Relaxed point defects in Ca2CuZn2As3 (P63/mmc)

Each is one defect in a periodic cell, named by the atoms that it adds and removes. Nearby atoms may have rearranged, and its site needn't be the most stable one. Unless it was free, the lattice is the bulk crystal's, which may come from another functional.

Cu in place of one Zn atom (As96Ca64Cu33Zn63, charge -1), relaxed in r2SCAN:
256
Lattice="16.6137 0 0 8.3068 14.3879 0 0 0 21.8726" pbc="T T T"
Zn 2.075 1.197 0.926
Zn 6.228 1.198 0.926
Zn 10.381 1.198 0.926
Zn 14.533 1.197 0.926
Zn 4.152 4.795 0.927
Zn 8.305 4.794 0.926
Zn 12.458 4.795 0.927
Zn 16.611 4.796 0.926
Zn 6.228 8.392 0.926
Zn 10.381 8.392 0.926
Zn 14.535 8.392 0.926
Zn 18.688 8.392 0.926
Zn 8.304 11.988 0.927
Zn 12.458 11.988 0.926
Zn 16.611 11.989 0.926
Zn 20.765 11.988 0.926
As 4.154 2.398 1.678
As 8.306 2.398 1.679
As 12.458 2.398 1.678
As 16.613 2.398 1.673
As 6.23 5.995 1.679
As 10.382 5.995 1.679
As 14.535 5.996 1.678
As 18.69 5.995 1.678
As 8.306 9.591 1.679
As 12.459 9.592 1.679
As 16.613 9.592 1.678
As 20.766 9.592 1.679
As 10.383 13.188 1.678
As 14.536 13.188 1.679
As 18.689 13.188 1.678
As 22.842 13.187 1.678
Ca 8.304 -0.001 3.498
Ca 16.611 0.003 3.494
Ca 6.227 3.595 3.498
Ca 10.382 3.596 3.498
Ca 14.539 3.592 3.494
Ca 18.683 3.592 3.494
Ca 4.151 7.191 3.498
Ca 8.304 7.192 3.5
Ca 12.457 7.191 3.498
Ca 16.611 7.19 3.495
Ca 6.228 10.789 3.498
Ca 10.379 10.789 3.498
Ca 14.533 10.788 3.498
Ca 18.688 10.788 3.498
Ca 12.456 14.386 3.495
Ca 20.765 14.386 3.495
As 2.075 1.195 5.459
As 6.227 1.196 5.475
As 10.381 1.196 5.475
As 14.532 1.195 5.459
Cu 4.15 2.395 5.474
Cu 8.305 2.396 5.478
Cu 12.459 2.395 5.473
Cu 16.612 2.396 5.478
As 4.15 4.792 5.473
As 8.304 4.792 5.476
As 12.459 4.792 5.473
As 16.611 4.795 5.459
Cu 6.227 5.992 5.478
Cu 10.382 5.992 5.478
Cu 14.535 5.991 5.474
Cu 18.688 5.991 5.474
As 6.227 8.39 5.476
As 10.381 8.39 5.476
As 14.534 8.389 5.475
As 18.687 8.389 5.475
Cu 8.305 9.59 5.478
Cu 12.458 9.589 5.479
Cu 16.611 9.587 5.478
Cu 20.765 9.589 5.478
As 8.304 11.988 5.473
As 12.457 11.987 5.475
As 16.611 11.986 5.475
As 20.764 11.987 5.475
Cu 10.38 13.187 5.474
Cu 14.533 13.187 5.478
Cu 18.69 13.187 5.478
Cu 22.842 13.187 5.473
Ca 4.136 0.006 7.47
Ca 12.472 0.006 7.47
Ca 16.61 0.01 7.463
Ca 6.218 3.589 7.468
Ca 10.392 3.589 7.468
Ca 14.545 3.588 7.464
Ca 18.677 3.588 7.463
Ca 8.305 7.192 7.462
Ca 12.467 7.186 7.468
Ca 16.611 7.174 7.47
Ca 20.755 7.185 7.468
Ca 10.381 10.8 7.468
Ca 14.534 10.788 7.462
Ca 18.688 10.788 7.462
Ca 22.841 10.8 7.468
Ca 16.611 14.386 7.462
As 16.614 2.397 9.193
As 4.137 2.392 9.277
As 8.307 2.395 9.267
As 12.478 2.391 9.28
As 6.227 5.992 9.265
As 10.388 5.992 9.266
As 14.551 5.982 9.279
As 18.677 5.981 9.278
As 8.307 9.596 9.265
As 12.462 9.592 9.266
As 16.613 9.586 9.268
As 20.765 9.591 9.267
As 10.38 13.206 9.278
As 14.532 13.189 9.267
As 18.694 13.19 9.268
As 22.847 13.207 9.279
Zn 6.218 1.203 10.024
Zn 10.394 1.202 10.029
Zn 4.142 4.787 10.028
Zn 8.306 4.795 10.013
Zn 12.471 4.787 10.03
Zn 6.231 8.39 10.012
Zn 10.381 8.391 10.012
Zn 14.534 8.379 10.028
Zn 18.69 8.378 10.028
Zn 8.306 12.001 10.027
Zn 12.446 11.992 10.025
Zn 16.611 11.988 10.014
Zn 20.777 11.992 10.026
Zn 2.006 1.238 10.068
Zn 14.608 1.239 10.071
Zn 16.613 4.712 10.069
Cu 16.604 2.398 11.827
Zn 4.136 2.366 11.882
Zn 8.307 2.394 11.867
Zn 12.478 2.368 11.883
Zn 6.225 5.989 11.866
Zn 10.392 5.991 11.866
Zn 14.572 5.992 11.883
Zn 18.659 5.991 11.882
Zn 8.31 9.599 11.866
Zn 12.465 9.593 11.868
Zn 16.615 9.592 11.868
Zn 20.766 9.591 11.868
Zn 10.399 13.218 11.882
Zn 14.538 13.187 11.868
Zn 18.69 13.186 11.868
Zn 22.829 13.216 11.882
As 2.05 1.212 12.614
As 6.236 1.193 12.62
As 10.377 1.193 12.622
As 14.559 1.208 12.619
As 4.146 4.786 12.614
As 8.307 4.793 12.614
As 12.469 4.788 12.615
As 16.615 4.764 12.616
As 6.231 8.39 12.613
As 10.385 8.391 12.614
As 14.537 8.397 12.621
As 18.691 8.395 12.621
As 8.307 11.998 12.613
As 12.465 11.984 12.619
As 16.613 11.986 12.616
As 20.761 11.982 12.62
Ca 4.132 0.012 14.4
Ca 12.486 0.011 14.403
Ca 16.616 0.039 14.384
Ca 6.226 3.594 14.418
Ca 10.395 3.594 14.418
Ca 14.575 3.575 14.385
Ca 18.66 3.576 14.385
Ca 4.152 7.185 14.418
Ca 8.311 7.192 14.42
Ca 12.47 7.186 14.417
Ca 16.616 7.164 14.402
Ca 6.236 10.797 14.418
Ca 10.384 10.798 14.417
Ca 14.54 10.79 14.422
Ca 18.692 10.789 14.423
Ca 16.616 14.385 14.423
Cu 2.077 1.199 16.396
Cu 6.229 1.197 16.397
Cu 10.389 1.197 16.397
Cu 14.542 1.199 16.396
As 4.154 2.397 16.401
As 8.31 2.396 16.402
As 12.467 2.397 16.403
As 16.617 2.397 16.42
Cu 4.151 4.791 16.393
Cu 8.31 4.793 16.398
Cu 12.469 4.791 16.393
Cu 16.617 4.792 16.396
As 6.233 5.993 16.401
As 10.389 5.993 16.401
As 14.542 5.991 16.403
As 18.693 5.991 16.402
Cu 6.233 8.392 16.398
Cu 10.388 8.392 16.397
Cu 14.541 8.388 16.396
Cu 18.691 8.388 16.397
As 8.311 9.593 16.401
As 12.464 9.592 16.402
As 16.617 9.589 16.402
As 20.77 9.591 16.402
Cu 8.309 11.995 16.393
Cu 12.461 11.991 16.396
Cu 16.616 11.988 16.402
Cu 20.771 11.991 16.397
As 10.385 13.191 16.402
As 14.538 13.189 16.402
As 18.695 13.188 16.402
As 22.849 13.19 16.403
Ca 0.003 0 18.375
Ca 4.153 0 18.374
Ca 8.31 -0.001 18.376
Ca 12.467 0 18.375
Ca 2.079 3.595 18.375
Ca 6.23 3.594 18.375
Ca 10.392 3.595 18.375
Ca 14.542 3.595 18.375
Ca 4.154 7.189 18.375
Ca 8.311 7.193 18.376
Ca 12.467 7.189 18.375
Ca 16.617 7.188 18.374
Ca 6.235 10.793 18.375
Ca 10.385 10.794 18.375
Ca 14.539 10.789 18.375
Ca 18.694 10.789 18.376
As 2.079 1.196 20.198
As 6.232 1.196 20.196
As 10.385 1.196 20.196
As 14.537 1.196 20.198
As 4.155 4.793 20.197
As 8.308 4.793 20.195
As 12.461 4.794 20.198
As 16.615 4.794 20.198
As 6.231 8.39 20.195
As 10.385 8.391 20.195
As 14.538 8.391 20.196
As 18.691 8.39 20.196
As 8.308 11.987 20.198
As 12.462 11.988 20.196
As 16.615 11.987 20.195
As 20.768 11.987 20.196
Zn 4.156 2.397 20.947
Zn 8.309 2.397 20.946
Zn 12.463 2.397 20.947
Zn 16.616 2.397 20.945
Zn 6.233 5.994 20.946
Zn 10.386 5.994 20.946
Zn 14.54 5.994 20.947
Zn 18.693 5.994 20.947
Zn 8.309 9.591 20.946
Zn 12.463 9.591 20.946
Zn 16.616 9.591 20.946
Zn 20.769 9.591 20.946
Zn 10.386 13.188 20.947
Zn 14.539 13.188 20.946
Zn 18.692 13.188 20.946
Zn 22.846 13.188 20.947
